Relaxed crystal structures

Mo5Si2N8 (R3m), relaxed in r2SCAN:
{"group": "R3m", "cell": {"a": 2.881, "c": 64.59}, "sites": [["Mo", "3a", 0, 0, 0], ["Mo", "3a", 0, 0, 0.0438], ["Mo", "3a", 0, 0, 0.9562], ["Mo", "3a", 0, 0, 0.0876], ["Mo", "3a", 0, 0, 0.9124], ["N", "3a", 0, 0, 0.3557], ["N", "3a", 0, 0, 0.311], ["N", "3a", 0, 0, 0.3994], ["N", "3a", 0, 0, 0.2673], ["N", "3a", 0, 0, 0.4402], ["N", "3a", 0, 0, 0.2265], ["Si", "3a", 0, 0, 0.467], ["Si", "3a", 0, 0, 0.1996], ["N", "3a", 0, 0, 0.8081], ["N", "3a", 0, 0, 0.5252]]}

Mo2Si2N5 (P63/mmc), relaxed in r2SCAN:
{"group": "P6_3/mmc", "cell": {"a": 2.899, "c": 25.661}, "sites": [["N", "2c", "1/3", "2/3", 0.25], ["Mo", "4e", 0, 0, 0.1956], ["N", "4f", "1/3", "2/3", 0.1476], ["Si", "4f", "1/3", "2/3", 0.0799], ["N", "4f", "2/3", "1/3", 0.0608]]}

Mo3Si2N6 (P-3m1), relaxed in r2SCAN:
{"group": "P-3m1", "cell": {"a": 2.878, "c": 15.767}, "sites": [["Mo", "1a", 0, 0, 0], ["N", "2d", "1/3", "2/3", 0.0932], ["Mo", "2c", 0, 0, 0.1794], ["N", "2d", "1/3", "2/3", 0.2588], ["Si", "2d", "1/3", "2/3", 0.3688], ["N", "2d", "2/3", "1/3", 0.4005]]}

Mo5SiC4 (P-6m2), relaxed in r2SCAN:
{"group": "P-6m2", "cell": {"a": 2.923, "c": 15.139}, "sites": [["Mo", "1a", 0, 0, 0], ["Mo", "2g", 0, 0, 0.1863], ["Mo", "2g", 0, 0, 0.3716], ["C", "2h", "1/3", "2/3", 0.0935], ["C", "2h", "1/3", "2/3", 0.2802], ["Si", "1f", "2/3", "1/3", 0.5]]}
